Relaxed structures from a DFT study of interstitial H in amorphous Ga-Zn oxide (Ga:Zn = 1:1)

They can include metastable forms and reference structures, such as a clean host or a free molecule. Learned potentials proposed many of the starting structures, and made any amorphous part.

A periodic cell (Ga36HO90Zn36, charge -1), relaxed in HSE06:
163
Lattice="12.65 0 0 0 12.65 0 0 0 12.65" pbc="T T T"
O 5.401 3.45 0.133
O 7.874 7.183 0.073
O 7.186 10.017 0.167
Zn 10.667 0.141 0.438
O 10.181 9.192 0.372
O 5.619 0.477 0.471
Ga 6.518 8.342 0.595
O 11.174 6.508 0.718
Ga 3.933 12.339 0.724
Ga 9.255 3.152 0.773
Ga 3.958 4.266 0.944
O 10.695 1.989 1.029
O 4.257 10.535 0.953
Zn 7.064 11.861 0.95
Ga 6.168 2.123 1.13
O 2.604 2.998 1.145
Zn 9.539 7.461 1.065
Zn 2.532 9.499 1.188
O 1.189 5.894 1.311
Zn 11.676 9.883 1.271
O 0.887 10.616 1.267
O 7.922 2.144 1.645
O 9.573 4.531 1.921
Ga 12.109 5.605 2.001
O 11.278 11.815 2.04
O 4.022 5.668 2.096
O 0.591 1.17 2.314
O 3.365 0.327 2.362
O 6.137 8.333 2.394
Ga 0.435 11.977 2.442
Ga 2.348 1.822 2.538
Ga 11.691 2.251 2.502
Ga 2.39 6.433 2.558
O 2.374 8.271 2.674
O 5.35 2.461 2.771
O 12.388 3.923 2.779
O 6.453 11.949 2.874
Zn 5.512 6.598 3.019
O 9.141 7.245 2.982
O 11.64 9.211 3.131
Zn 5.245 10.177 3.105
O 6.774 5.127 3.24
Ga 8.619 5.402 3.187
Zn 5.073 0.574 3.359
Zn 8.544 1.873 3.521
O 8.754 10.134 3.461
Zn 10.412 10.976 3.552
O 11.87 6.465 3.652
Zn 0.848 9.273 3.772
Ga 10.672 7.85 3.913
Zn 7.681 8.582 3.857
O 10.608 2.228 4.04
O 0.93 11.249 4.045
O 9.067 0.133 4.135
Ga 6.096 3.598 4.068
O 2.28 2.48 4.22
O 2.037 5.639 4.19
Zn 1.065 3.923 4.281
O 3.696 10.339 4.268
Ga 7.691 11.44 4.28
Zn 3.32 8.533 4.633
O 6.459 9.981 4.676
Zn 10.94 4.098 4.758
O 9.295 4.957 4.807
O 4.601 7.036 4.765
O 7.435 2.699 4.912
O 4.39 0.748 5.167
O 4.633 3.83 5.152
Zn 0.484 6.484 5.228
Ga 10.505 0.752 5.325
O 7.5 7.393 5.341
O 1.488 8.26 5.318
O 11.05 11.518 5.31
Zn 3.586 5.45 5.392
Ga 3.59 2.366 5.537
Zn 3.323 11.649 5.592
O 12.544 4.491 5.699
O 10.584 8.362 5.683
Ga 0.276 11.82 5.684
O 12.329 0.958 5.851
Ga 5.906 7.1 6.133
O 7.34 12.033 6.104
Zn 8.297 5.82 6.209
Zn 5.691 0.31 6.531
Zn 6.154 10.066 6.517
O 1.844 12.438 6.597
Zn 10.798 10.117 6.679
Zn 7.746 2.682 6.841
O 9.489 1.313 6.863
O 6.487 5.548 6.973
O 2.753 2.55 7.149
O 0.181 10.418 7.096
O 4.695 11.297 7.087
Ga 0.959 1.396 7.248
O 3.165 5.646 7.238
O 12.529 6.831 7.184
Ga 10.764 7.353 7.238
Zn 0.964 8.546 7.167
O 5.121 8.249 7.336
Ga 8.536 12.407 7.449
O 9.687 5.963 7.487
O 6.19 1.804 7.58
Zn 0.05 4.821 7.589
H 0.257 2.691 7.713
O 9.564 10.991 7.829
Ga 3.009 4.08 8.241
Zn 3.481 7.297 8.221
O 7.107 9.792 8.15
Zn 10.191 2.252 8.545
O 10.409 8.665 8.479
Ga 1.035 11.247 8.579
O 8.555 3.411 8.664
O 2.115 8.559 8.677
O 0.396 0.323 8.817
Zn 5.944 5.354 8.763
O 11.378 3.866 8.914
Ga 8.768 9.548 8.867
Ga 4.4 11.136 8.874
O 1.384 4.448 9.001
O 7.873 0.167 9.131
Zn 9.81 5.016 9.105
Ga 6.032 8.534 9.084
Ga 6.32 1.129 9.273
O 4.528 4.15 9.268
O 2.681 11.572 9.31
O 4.98 6.954 9.588
O 5.028 12.633 9.762
O 10.454 1.012 9.945
O 7.703 8.108 9.872
O 4.924 9.755 9.941
O 0.371 10.271 10.026
Ga 0.122 3.761 10.146
Zn 11.291 9.398 10.126
Zn 3.228 0.503 10.309
Ga 12.167 0.714 10.409
Ga 7.832 3.532 10.416
O 7.146 5.253 10.356
Ga 1.435 8.603 10.446
O 6.352 2.452 10.539
O 9.486 10.317 10.477
Zn 9.165 12.386 10.496
O 9.885 6.208 10.66
O 3.235 2.323 10.794
Ga 4.697 3.37 10.941
O 12.335 7.946 10.926
Ga 8.124 6.697 10.95
O 2.403 7.083 10.992
O 0.373 2.219 11.066
Ga 4.17 6.708 11.223
O 12.616 5.019 11.456
Ga 11.48 6.459 11.55
O 9.059 3.353 11.672
Zn 4.261 9.692 11.731
O 2.293 9.615 11.835
O 12.094 12.243 11.843
O 3.659 5.014 11.888
Zn 1.115 11.225 11.894
Zn 1.649 5.709 12.066
O 2.544 0.056 12.211
Zn 1.935 2.037 12.192
Ga 8.921 10.219 12.248
O 4.98 7.92 12.338
O 8.879 12.087 12.514

A periodic cell (Ga36HO90Zn36, charge -1), relaxed in r2SCAN:
163
Lattice="12.65 0 0 0 12.65 0 0 0 12.65" pbc="T T T"
O 5.409 3.46 0.131
O 7.869 7.187 0.105
O 7.178 10.031 0.15
O 10.171 9.22 0.349
Zn 10.67 0.142 0.4
O 5.624 0.486 0.47
Ga 6.512 8.359 0.601
O 11.19 6.584 0.716
Ga 3.932 12.337 0.708
Ga 9.256 3.149 0.799
Ga 3.951 4.254 0.943
O 4.27 10.531 0.944
Zn 7.063 11.868 0.947
O 10.695 1.98 1.013
Ga 6.175 2.131 1.137
O 2.594 2.987 1.126
Zn 9.539 7.502 1.071
Zn 2.538 9.486 1.153
Zn 11.693 9.878 1.224
O 0.894 10.607 1.218
O 1.166 5.88 1.292
O 7.909 2.212 1.734
O 9.64 4.576 1.885
Ga 12.068 5.589 1.983
O 11.294 11.818 2.003
O 4.016 5.661 2.095
O 0.601 1.164 2.288
O 3.358 0.298 2.36
O 6.132 8.346 2.406
Ga 0.459 11.967 2.408
Ga 2.36 1.813 2.526
Ga 11.695 2.232 2.489
Ga 2.371 6.427 2.532
O 2.399 8.269 2.653
O 5.285 2.458 2.753
O 12.39 3.911 2.767
O 6.456 11.936 2.87
Zn 5.503 6.603 2.99
O 9.125 7.258 2.987
Ga 8.622 5.401 3.143
O 11.661 9.207 3.097
Zn 5.256 10.169 3.103
O 6.769 5.129 3.181
Zn 5.067 0.551 3.353
O 8.777 10.112 3.467
Zn 10.422 10.985 3.506
O 11.848 6.448 3.647
Zn 8.52 1.914 3.653
Zn 0.871 9.249 3.739
Ga 10.68 7.863 3.899
Zn 7.689 8.56 3.876
O 10.608 2.235 4.029
Ga 6.058 3.609 4.011
O 0.989 11.22 3.997
O 9.083 0.136 4.111
O 2.296 2.477 4.21
O 2.013 5.63 4.165
Zn 1.06 3.898 4.269
O 3.727 10.319 4.289
Ga 7.716 11.441 4.272
Zn 3.351 8.509 4.629
Zn 10.956 4.1 4.736
O 6.488 9.96 4.675
O 9.287 4.912 4.759
O 4.614 6.984 4.763
O 7.34 2.749 4.982
O 4.389 0.733 5.162
O 4.632 3.841 5.168
Zn 0.474 6.479 5.217
Ga 10.581 0.745 5.295
O 1.509 8.241 5.294
O 11.1 11.508 5.258
Zn 3.527 5.431 5.372
O 7.494 7.329 5.355
Ga 3.597 2.357 5.538
Zn 3.361 11.622 5.622
Ga 0.33 11.784 5.635
O 12.449 0.951 5.717
O 12.549 4.498 5.685
O 10.588 8.36 5.679
Ga 5.913 6.96 6.136
O 7.352 12.051 6.087
Zn 8.413 5.846 6.175
Zn 5.742 0.359 6.504
Zn 6.196 10.068 6.508
Zn 10.808 10.131 6.643
O 1.868 12.37 6.645
O 9.665 1.246 6.848
Zn 7.228 3.263 6.917
O 6.58 5.342 6.987
O 2.72 2.531 7.139
Zn 0.998 8.548 7.146
O 0.182 10.392 7.06
O 4.745 11.303 7.088
Ga 0.948 1.411 7.205
O 3.191 5.62 7.236
O 12.569 6.827 7.185
Ga 10.812 7.373 7.255
O 5.175 8.13 7.338
Ga 8.593 12.468 7.393
O 9.754 5.953 7.478
O 6.04 1.892 7.585
H 0.184 2.696 7.62
Zn 0.023 4.791 7.581
O 9.547 10.982 7.774
Zn 3.485 7.27 8.22
O 7.095 9.79 8.154
Ga 2.994 4.059 8.251
Zn 10.115 2.28 8.467
O 10.418 8.67 8.496
Ga 1.083 11.282 8.506
O 8.484 3.479 8.659
O 2.156 8.566 8.652
O 0.386 0.342 8.772
Zn 5.949 5.372 8.813
Ga 8.774 9.57 8.845
O 11.343 3.869 8.91
Ga 4.436 11.148 8.877
O 1.363 4.433 8.999
O 7.877 0.226 9.063
Zn 9.79 5.03 9.123
Ga 6.043 8.514 9.087
Ga 6.307 1.158 9.243
O 4.53 4.146 9.259
O 2.709 11.584 9.313
O 4.98 6.939 9.605
O 5.062 12.628 9.799
O 10.423 1.074 9.924
O 7.714 8.112 9.882
O 4.922 9.735 9.93
O 0.405 10.296 9.971
Ga 0.083 3.761 10.149
Zn 11.31 9.464 10.108
Zn 3.239 0.512 10.299
Ga 12.137 0.722 10.36
Ga 7.822 3.546 10.441
O 7.115 5.267 10.415
Ga 1.449 8.62 10.416
O 9.488 10.369 10.446
O 6.347 2.453 10.545
Zn 9.136 12.443 10.47
O 9.877 6.217 10.671
O 3.222 2.33 10.777
Ga 4.694 3.37 10.944
O 12.337 7.989 10.908
Ga 8.121 6.709 10.98
O 2.389 7.077 10.971
O 0.352 2.213 11.059
Ga 4.157 6.708 11.24
O 12.587 5.032 11.454
Ga 11.482 6.505 11.543
O 9.048 3.333 11.694
Zn 4.279 9.709 11.721
O 2.31 9.627 11.807
Zn 1.113 11.232 11.839
O 12.072 12.227 11.787
O 3.639 5.005 11.885
Zn 1.635 5.699 12.05
O 2.535 0.058 12.201
Zn 1.914 2.033 12.177
Ga 8.914 10.25 12.216
O 4.965 7.925 12.354
O 8.857 12.121 12.495

A periodic cell (Ga36HO90Zn36, charge -1), relaxed in HSE06:
163
Lattice="12.65 0 0 0 12.65 0 0 0 12.65" pbc="T T T"
O 5.398 3.45 0.128
O 7.87 7.196 0.095
O 7.189 10.027 0.158
O 10.174 9.217 0.349
Zn 10.674 0.144 0.403
O 5.628 0.486 0.479
Ga 6.515 8.36 0.601
O 11.184 6.555 0.706
Ga 3.936 12.342 0.705
Ga 9.249 3.148 0.806
Ga 3.947 4.253 0.937
O 4.262 10.54 0.922
Zn 7.06 11.86 0.948
O 10.688 1.981 1.024
Ga 6.176 2.133 1.134
O 2.592 2.988 1.122
Zn 9.543 7.493 1.064
Zn 2.539 9.501 1.158
Zn 11.686 9.88 1.241
O 0.892 10.616 1.225
O 1.17 5.883 1.294
O 7.905 2.207 1.734
O 9.613 4.572 1.889
Ga 12.081 5.598 1.983
O 11.293 11.814 2.008
O 4.011 5.659 2.086
O 3.36 0.311 2.348
O 0.595 1.163 2.295
O 6.136 8.342 2.403
Ga 0.451 11.967 2.414
Ga 2.352 1.814 2.517
Ga 11.693 2.236 2.49
Ga 2.375 6.43 2.53
O 2.394 8.268 2.65
O 5.297 2.459 2.75
O 12.381 3.916 2.76
O 6.455 11.933 2.879
Zn 5.501 6.6 2.992
O 9.135 7.258 2.985
Ga 8.619 5.406 3.148
O 11.659 9.207 3.104
Zn 5.272 10.165 3.129
O 6.77 5.131 3.187
Zn 5.064 0.558 3.345
O 8.781 10.12 3.482
Zn 10.422 10.993 3.52
O 11.856 6.461 3.638
Zn 8.52 1.908 3.655
Zn 0.87 9.256 3.742
Ga 10.681 7.864 3.899
Zn 7.694 8.565 3.879
O 10.618 2.227 4.032
Ga 6.059 3.611 4.006
O 0.979 11.227 4.001
O 9.084 0.138 4.128
O 2.295 2.487 4.194
O 2.018 5.634 4.161
Zn 1.057 3.909 4.258
O 3.734 10.31 4.297
Ga 7.717 11.443 4.279
Zn 3.341 8.502 4.63
Zn 10.952 4.092 4.73
O 6.502 9.963 4.689
O 9.296 4.927 4.758
O 4.617 6.983 4.769
O 7.344 2.764 4.975
O 4.392 0.741 5.158
O 4.628 3.834 5.153
Zn 0.473 6.48 5.211
Ga 10.582 0.746 5.307
O 7.484 7.326 5.348
O 1.504 8.244 5.295
O 11.105 11.515 5.267
Zn 3.534 5.429 5.369
Ga 3.589 2.357 5.523
Zn 3.369 11.626 5.622
Ga 0.332 11.792 5.642
O 12.443 0.951 5.736
O 12.547 4.496 5.678
O 10.583 8.363 5.675
Ga 5.914 6.958 6.138
O 7.351 12.059 6.09
Zn 8.411 5.854 6.171
Zn 5.737 0.361 6.504
Zn 6.203 10.078 6.52
Zn 10.809 10.139 6.649
O 1.869 12.381 6.631
O 9.665 1.237 6.856
Zn 7.208 3.261 6.914
O 6.577 5.342 6.989
O 2.725 2.538 7.125
Zn 0.989 8.546 7.147
O 0.19 10.401 7.066
O 4.747 11.305 7.09
Ga 0.954 1.399 7.211
O 3.201 5.62 7.233
O 12.552 6.832 7.172
Ga 10.802 7.381 7.247
O 5.186 8.119 7.347
Ga 8.589 12.466 7.397
O 9.732 5.981 7.489
O 6.047 1.882 7.593
Zn 0.021 4.803 7.572
H 0.203 2.681 7.658
O 9.536 10.98 7.773
Ga 2.997 4.059 8.237
Zn 3.491 7.268 8.228
O 7.1 9.782 8.16
Zn 10.11 2.276 8.477
O 10.418 8.679 8.485
Ga 1.072 11.272 8.524
O 8.485 3.477 8.672
O 2.14 8.543 8.657
O 0.389 0.33 8.779
Zn 5.942 5.374 8.819
Ga 8.775 9.569 8.848
O 11.348 3.874 8.897
Ga 4.434 11.147 8.874
O 1.367 4.432 8.98
O 7.876 0.224 9.066
Zn 9.789 5.027 9.112
Ga 6.046 8.515 9.09
Ga 6.312 1.155 9.25
O 4.523 4.146 9.258
O 2.708 11.582 9.296
O 4.981 6.942 9.615
O 5.063 12.625 9.788
O 10.428 1.065 9.925
O 7.713 8.105 9.876
O 4.923 9.738 9.922
O 0.4 10.285 9.978
Ga 0.09 3.764 10.128
Zn 11.309 9.444 10.105
Zn 3.249 0.505 10.299
Ga 12.141 0.728 10.36
Ga 7.818 3.548 10.446
O 7.121 5.267 10.413
Ga 1.444 8.611 10.421
O 9.484 10.356 10.449
O 6.341 2.459 10.538
Zn 9.141 12.433 10.467
O 9.874 6.208 10.67
O 3.227 2.327 10.772
Ga 4.689 3.369 10.938
O 12.335 7.972 10.905
O 0.356 2.222 11.041
Ga 8.122 6.708 10.976
O 2.397 7.083 10.988
Ga 4.161 6.71 11.246
O 12.598 5.034 11.431
Ga 11.479 6.488 11.536
O 9.027 3.325 11.706
Zn 4.266 9.699 11.711
O 2.299 9.621 11.807
Zn 1.116 11.234 11.848
O 12.083 12.243 11.789
O 3.648 5.008 11.884
Zn 1.634 5.703 12.05
O 2.546 0.062 12.194
Zn 1.918 2.035 12.164
Ga 8.919 10.246 12.219
O 4.974 7.926 12.35
O 8.867 12.111 12.492
